Relaxed structures from a DFT study of the (11-25)[1-100] symmetric tilt grain boundary in hcp Ru

They can include metastable forms and reference structures, such as a clean host or a free molecule. Learned potentials proposed many of the starting structures, and made any amorphous part.

One form of the boundary (Ru66), relaxed in r2SCAN:
66
Lattice="4.6836 0 0 -2.3418 7.9918 0 0 0 24.4418" pbc="T T T"
Ru 0.398 2.284 0.017
Ru -0.378 6.846 0.418
Ru 2.712 3.432 0.742
Ru 1.938 7.978 1.099
Ru 0.393 4.568 1.522
Ru 1.964 1.146 1.849
Ru 2.761 5.704 2.209
Ru -0.444 2.277 2.473
Ru 0.375 6.869 2.975
Ru 2.01 3.449 3.289
Ru 0.408 0.032 3.565
Ru -0.402 4.653 4.089
Ru 2.683 1.18 4.433
Ru 1.979 5.748 4.686
Ru 0.389 2.327 4.817
Ru 2.735 3.428 5.965
Ru -0.254 6.626 5.965
Ru 2.007 7.957 5.965
Ru 0.389 2.327 7.112
Ru 1.979 5.748 7.244
Ru 2.683 1.18 7.497
Ru -0.402 4.653 7.841
Ru 0.408 0.032 8.365
Ru 2.01 3.449 8.641
Ru 0.375 6.869 8.955
Ru -0.444 2.277 9.457
Ru 2.761 5.704 9.721
Ru 1.964 1.146 10.081
Ru 0.393 4.568 10.408
Ru 1.938 7.978 10.831
Ru 2.712 3.432 11.188
Ru -0.378 6.846 11.512
Ru 0.398 2.284 11.912
Ru 1.944 5.708 12.238
Ru 2.719 1.145 12.639
Ru -0.371 4.56 12.963
Ru 0.404 0.013 13.32
Ru 1.949 3.424 13.743
Ru 0.378 6.846 14.07
Ru -0.419 2.288 14.429
Ru 2.786 5.715 14.694
Ru 1.967 1.123 15.196
Ru 0.331 4.543 15.51
Ru 1.933 7.96 15.786
Ru 2.744 3.338 16.31
Ru -0.341 6.812 16.654
Ru 0.362 2.244 16.907
Ru 1.953 5.665 17.038
Ru 0.335 0.035 18.186
Ru 2.596 1.366 18.186
Ru -0.393 4.564 18.186
Ru 1.953 5.665 19.333
Ru 0.362 2.244 19.465
Ru -0.341 6.812 19.718
Ru 2.744 3.338 20.062
Ru 1.933 7.96 20.586
Ru 0.331 4.543 20.862
Ru 1.967 1.123 21.176
Ru 2.786 5.715 21.678
Ru -0.419 2.288 21.942
Ru 0.378 6.846 22.302
Ru 1.949 3.424 22.629
Ru 0.404 0.013 23.052
Ru -0.371 4.56 23.409
Ru 2.719 1.145 23.733
Ru 1.944 5.708 24.133

One form of the boundary (Ru68), relaxed in r2SCAN:
68
Lattice="4.6836 0 0 -2.3418 7.9918 0 0 0 25.0298" pbc="T T T"
Ru 0.639 3.432 0.176
Ru 2.181 0 0.543
Ru 2.981 4.56 0.91
Ru -0.132 1.142 1.273
Ru 0.627 5.721 1.601
Ru 2.177 2.265 1.974
Ru -1.707 6.852 2.394
Ru -0.117 3.443 2.715
Ru 0.661 7.986 3.047
Ru 2.155 4.572 3.406
Ru 0.61 1.161 3.862
Ru -0.117 5.736 4.134
Ru 3.014 2.318 4.387
Ru 2.174 6.894 4.972
Ru 0.581 3.438 5.32
Ru 2.229 0.073 5.509
Ru 2.983 4.519 5.762
Ru 0 0.959 6.801
Ru 2.342 2.268 6.801
Ru 0 5.908 6.801
Ru 1.7 4.519 7.839
Ru 2.455 0.073 8.092
Ru -0.581 3.438 8.281
Ru 2.509 6.894 8.63
Ru 1.67 2.318 9.214
Ru 0.117 5.736 9.467
Ru 4.074 1.161 9.739
Ru 2.529 4.572 10.195
Ru -0.661 7.986 10.554
Ru 0.117 3.443 10.886
Ru 1.707 6.852 11.207
Ru 2.507 2.265 11.627
Ru -0.627 5.721 12
Ru 0.132 1.142 12.329
Ru 1.703 4.56 12.691
Ru 2.502 0 13.058
Ru -0.639 3.432 13.425
Ru 2.474 6.85 13.787
Ru 1.715 2.271 14.116
Ru 0.165 5.727 14.489
Ru 4.049 1.139 14.909
Ru 2.459 4.548 15.23
Ru 1.681 0.006 15.562
Ru 0.187 3.419 15.921
Ru 1.732 6.831 16.377
Ru 2.459 2.255 16.649
Ru -0.672 5.674 16.902
Ru 0.167 1.098 17.486
Ru 1.761 4.554 17.835
Ru 0.113 7.919 18.024
Ru -0.641 3.473 18.277
Ru 2.342 2.084 19.315
Ru 0 5.724 19.315
Ru 2.342 7.033 19.315
Ru 0.641 3.473 20.354
Ru -0.113 7.919 20.607
Ru 2.923 4.554 20.796
Ru -0.167 1.098 21.145
Ru 0.672 5.674 21.729
Ru 2.225 2.255 21.982
Ru -1.732 6.831 22.254
Ru -0.187 3.419 22.71
Ru 3.003 0.006 23.069
Ru 2.225 4.548 23.401
Ru 0.635 1.139 23.722
Ru -0.165 5.727 24.142
Ru 2.968 2.271 24.515
Ru 2.209 6.85 24.843

One form of the boundary (Ru64), relaxed in r2SCAN:
64
Lattice="4.6836 0 0 -2.3418 7.9918 0 0 0 23.6771" pbc="T T T"
Ru 3.078 1.727 0.295
Ru -0.813 6.335 0.694
Ru 0.759 2.889 1.033
Ru 1.52 7.437 1.401
Ru 3.06 4.022 1.752
Ru 1.517 0.604 2.136
Ru 0.76 5.192 2.481
Ru 3.889 1.735 2.785
Ru -1.62 6.329 3.28
Ru 1.484 2.913 3.581
Ru 0.7 7.431 3.965
Ru -0.768 4.021 4.155
Ru 0.77 0.653 4.675
Ru 1.387 5.204 5.057
Ru 3.081 1.782 5.201
Ru -0.808 6.518 6.079
Ru 0.924 2.784 6.405
Ru 1.523 7.522 6.408
Ru 3.145 4.044 6.463
Ru 3.158 1.721 7.639
Ru 1.293 5.227 7.72
Ru 0.875 0.54 8.107
Ru -0.7 3.939 8.72
Ru 0.816 7.424 8.94
Ru 1.554 2.865 9.241
Ru -1.534 6.27 9.551
Ru 3.981 1.685 10.055
Ru 0.845 5.142 10.349
Ru 1.596 0.538 10.67
Ru 3.14 3.951 11.097
Ru 1.62 7.374 11.43
Ru 0.844 2.831 11.804
Ru -0.736 6.265 12.134
Ru 3.155 1.657 12.532
Ru 1.583 5.102 12.871
Ru 0.821 0.555 13.24
Ru -0.718 3.97 13.59
Ru 0.825 7.388 13.975
Ru 1.581 2.8 14.319
Ru -1.547 6.256 14.624
Ru 3.962 1.663 15.119
Ru 0.857 5.078 15.419
Ru 1.642 0.561 15.804
Ru 3.11 3.971 15.993
Ru 1.572 7.338 16.513
Ru 0.955 2.788 16.896
Ru -0.74 6.209 17.04
Ru 3.15 1.474 17.918
Ru 0.819 0.47 18.247
Ru 1.418 5.208 18.244
Ru -0.804 3.948 18.302
Ru -0.816 6.271 19.477
Ru 1.049 2.765 19.558
Ru 1.467 7.452 19.945
Ru 3.042 4.053 20.559
Ru 1.526 0.568 20.779
Ru 0.788 5.127 21.08
Ru 3.876 1.722 21.389
Ru -1.639 6.307 21.893
Ru 1.496 2.85 22.188
Ru 0.746 7.454 22.508
Ru -0.798 4.041 22.936
Ru 0.722 0.618 23.269
Ru 1.498 5.161 23.643

One form of the boundary (Ru134), relaxed in r2SCAN:
134
Lattice="9.3673 0 0 2.3418 7.9918 0 0 0 24.7621" pbc="T T T"
Ru 3.33 0.605 0.323
Ru 8.011 0.608 0.313
Ru 4.103 5.185 0.707
Ru 8.785 5.168 0.765
Ru 5.663 1.739 1.038
Ru 1.053 1.77 1.001
Ru 11.174 6.321 1.273
Ru 6.541 6.383 1.342
Ru 3.359 2.932 1.793
Ru 8 2.899 1.863
Ru 4.063 7.428 2.108
Ru 8.802 7.459 2.238
Ru 10.374 4.017 2.399
Ru 5.722 4.151 2.38
Ru 8.921 0.595 2.682
Ru 4.021 0.638 2.85
Ru 8.081 5.088 3.499
Ru 1.757 1.723 3.574
Ru 5.92 1.931 3.614
Ru 3.467 4.942 3.573
Ru 10.588 6.265 3.682
Ru 5.655 6.37 3.712
Ru 7.598 0.513 4.686
Ru 3.227 7.464 4.838
Ru 1.36 3.961 4.882
Ru 6.022 4.04 4.906
Ru 7.617 7.451 5.053
Ru 3.634 2.79 5.315
Ru 8.366 2.921 5.313
Ru 9.832 6.247 5.982
Ru 5.211 6.259 6.062
Ru 1.361 1.695 6.177
Ru 5.942 1.746 6.244
Ru 2.928 5.129 6.489
Ru 7.614 5.159 6.538
Ru 3.677 0.577 6.876
Ru 8.407 0.549 6.986
Ru 9.884 3.931 7.303
Ru 5.206 4.002 7.337
Ru 3.622 7.422 7.617
Ru 8.313 7.426 7.648
Ru 2.895 2.831 7.943
Ru 7.574 2.83 7.961
Ru 6.048 6.245 8.439
Ru 10.711 6.229 8.371
Ru 0.564 1.699 8.744
Ru 5.207 1.678 8.743
Ru 3.649 5.115 9.086
Ru 8.34 5.107 9.081
Ru 2.886 0.546 9.426
Ru 7.562 0.542 9.447
Ru 1.345 3.968 9.814
Ru 6.018 3.952 9.81
Ru 2.895 7.396 10.168
Ru 7.579 7.403 10.194
Ru 3.656 2.829 10.539
Ru 8.339 2.826 10.523
Ru 5.229 6.236 10.895
Ru 9.912 6.258 10.874
Ru 1.354 1.688 11.228
Ru 6.013 1.7 11.268
Ru 7.579 5.108 11.639
Ru 2.899 5.109 11.657
Ru 3.636 0.527 12.003
Ru 8.348 0.535 11.953
Ru 5.21 3.979 12.319
Ru 9.896 3.965 12.3
Ru 3.698 7.384 12.694
Ru 8.38 7.387 12.705
Ru 2.924 2.824 13.146
Ru 7.606 2.807 13.088
Ru 10.656 6.221 13.382
Ru 6.046 6.252 13.419
Ru 5.168 1.609 13.723
Ru 0.536 1.67 13.654
Ru 3.709 5.093 14.244
Ru 8.35 5.06 14.174
Ru 7.646 0.563 14.489
Ru 2.907 0.532 14.619
Ru 5.988 3.84 14.761
Ru 1.335 3.974 14.781
Ru 2.788 7.397 15.064
Ru 7.688 7.354 15.231
Ru 3.628 2.903 15.88
Ru 8.242 3.05 15.954
Ru 5.789 6.061 15.995
Ru 9.952 6.269 15.955
Ru 6.054 1.622 16.093
Ru 1.121 1.727 16.063
Ru 4.111 7.479 17.067
Ru 8.482 0.528 17.219
Ru 5.687 3.952 17.287
Ru 10.349 4.03 17.263
Ru 4.092 0.541 17.434
Ru 3.343 5.071 17.694
Ru 8.075 5.201 17.696
Ru 1.877 1.745 18.363
Ru 6.498 1.733 18.443
Ru 5.767 6.246 18.625
Ru 10.348 6.297 18.558
Ru 4.095 2.833 18.919
Ru 8.781 2.862 18.87
Ru 8.032 7.415 19.257
Ru 3.302 7.443 19.367
Ru 6.503 3.99 19.718
Ru 1.825 4.061 19.684
Ru 3.396 0.566 20.029
Ru 8.087 0.57 19.998
Ru 4.135 5.162 20.342
Ru 8.814 5.16 20.324
Ru 5.661 1.746 20.82
Ru 0.998 1.762 20.753
Ru 6.502 6.314 21.124
Ru 11.145 6.293 21.125
Ru 3.369 2.885 21.462
Ru 8.06 2.876 21.467
Ru 4.147 7.45 21.828
Ru 8.823 7.446 21.807
Ru 5.691 4.04 22.191
Ru 10.364 4.024 22.195
Ru 8.814 0.596 22.549
Ru 4.13 0.588 22.575
Ru 3.37 5.166 22.904
Ru 8.053 5.163 22.92
Ru 1.797 1.734 23.255
Ru 6.48 1.756 23.276
Ru 5.696 6.292 23.65
Ru 10.355 6.304 23.609
Ru 4.131 2.884 24.02
Ru 8.81 2.882 24.038
Ru 3.361 7.456 24.334
Ru 8.073 7.465 24.384
Ru 1.814 4.027 24.681
Ru 6.5 4.013 24.7

The cleaved cell (Ru66, net moment 3 μB), relaxed in r2SCAN:
66
Lattice="4.6836 0 0 -2.3418 7.9918 0 0 0 37.4418" pbc="T T F"
Ru 1.927 7.957 7.01
Ru 2.72 3.425 7.34
Ru -0.362 6.919 7.65
Ru 0.374 2.304 8.014
Ru 1.954 5.752 8.291
Ru 2.716 1.199 8.606
Ru -0.373 4.621 8.956
Ru 0.397 0.022 9.38
Ru 1.943 3.442 9.729
Ru 0.392 6.858 10.074
Ru -0.397 2.297 10.452
Ru 2.736 5.716 10.805
Ru 1.956 1.16 11.177
Ru 0.39 4.58 11.512
Ru 4.287 -0.001 11.892
Ru 2.73 3.428 12.246
Ru -0.389 6.854 12.605
Ru 0.394 2.289 12.975
Ru 1.939 5.714 13.314
Ru 2.73 1.142 13.704
Ru -0.376 4.56 14.038
Ru 0.401 0.026 14.41
Ru 1.948 3.431 14.816
Ru 0.379 6.848 15.146
Ru -0.421 2.287 15.492
Ru 2.785 5.716 15.771
Ru 1.964 1.125 16.269
Ru 0.333 4.539 16.583
Ru 1.928 7.968 16.866
Ru 2.745 3.343 17.375
Ru -0.345 6.808 17.721
Ru 0.365 2.25 17.988
Ru 1.946 5.676 18.118
Ru 0.348 0.036 19.259
Ru 2.61 1.375 19.275
Ru -0.388 4.565 19.256
Ru 1.965 5.658 20.409
Ru 0.374 2.243 20.544
Ru -0.336 6.808 20.801
Ru 2.759 3.339 21.139
Ru 1.945 7.966 21.656
Ru 0.344 4.543 21.94
Ru 1.976 1.126 22.256
Ru 2.799 5.722 22.751
Ru -0.408 2.29 23.021
Ru 0.392 6.848 23.372
Ru 1.959 3.423 23.712
Ru 0.417 0.007 24.131
Ru -0.37 4.551 24.494
Ru 2.735 1.142 24.818
Ru 1.954 5.715 25.203
Ru 0.408 2.281 25.551
Ru -0.372 6.853 25.933
Ru 2.736 3.431 26.27
Ru 4.299 0.009 26.619
Ru 0.41 4.575 26.998
Ru 1.963 1.145 27.363
Ru 2.751 5.719 27.725
Ru -0.385 2.294 28.066
Ru 0.39 6.896 28.486
Ru 1.98 3.477 28.835
Ru 0.398 0.037 29.135
Ru -0.36 4.576 29.44
Ru 2.714 1.202 29.791
Ru 1.975 5.696 30.11
Ru 0.427 2.247 30.432

The cleaved cell (Ru66, net moment 0.2 μB), relaxed in r2SCAN:
66
Lattice="4.6836 0 0 -2.3418 7.9918 0 0 0 37.4418" pbc="T T F"
Ru 4.293 0.006 6.686
Ru -0.347 6.921 7.301
Ru 0.387 2.282 7.704
Ru 1.992 5.777 7.99
Ru 2.725 1.2 8.286
Ru -0.357 4.633 8.62
Ru 0.439 0.023 9.042
Ru 2.018 3.483 9.305
Ru 0.415 6.877 9.71
Ru -0.386 2.299 10.098
Ru 2.767 5.709 10.435
Ru 1.983 1.17 10.815
Ru 0.424 4.586 11.142
Ru 4.314 0.01 11.543
Ru 2.75 3.442 11.874
Ru -0.36 6.857 12.236
Ru 0.421 2.293 12.614
Ru 1.968 5.719 12.953
Ru 2.754 1.152 13.354
Ru -0.355 4.563 13.661
Ru 0.43 0.025 14.04
Ru 1.975 3.437 14.448
Ru 0.403 6.853 14.789
Ru -0.394 2.293 15.132
Ru 2.811 5.721 15.406
Ru 1.987 1.128 15.911
Ru 0.358 4.545 16.211
Ru 1.956 7.968 16.504
Ru 2.762 3.345 17.009
Ru -0.332 6.811 17.359
Ru 0.38 2.246 17.618
Ru 1.969 5.674 17.751
Ru 0.348 0.035 18.901
Ru 2.609 1.379 18.89
Ru -0.386 4.562 18.896
Ru 1.939 5.659 20.043
Ru 0.355 2.241 20.176
Ru -0.353 6.799 20.446
Ru 2.738 3.334 20.774
Ru 1.918 7.961 21.296
Ru 0.32 4.534 21.568
Ru 1.952 1.119 21.898
Ru 2.77 5.713 22.386
Ru -0.437 2.28 22.655
Ru 0.365 6.84 23.012
Ru 1.934 3.417 23.345
Ru 0.387 0.004 23.764
Ru -0.392 4.549 24.114
Ru 2.711 1.127 24.46
Ru 1.923 5.702 24.837
Ru 0.374 2.28 25.183
Ru -0.394 6.847 25.563
Ru 2.716 3.408 25.903
Ru 4.271 0.005 26.273
Ru 0.371 4.572 26.626
Ru 1.927 1.124 26.989
Ru 2.736 5.704 27.351
Ru -0.399 2.289 27.716
Ru 0.338 6.883 28.133
Ru 1.913 3.423 28.403
Ru 0.366 0.04 28.79
Ru -0.375 4.601 29.153
Ru 2.703 1.185 29.441
Ru 1.966 5.677 29.743
Ru 0.359 2.327 30.129
Ru 2.745 3.395 30.756
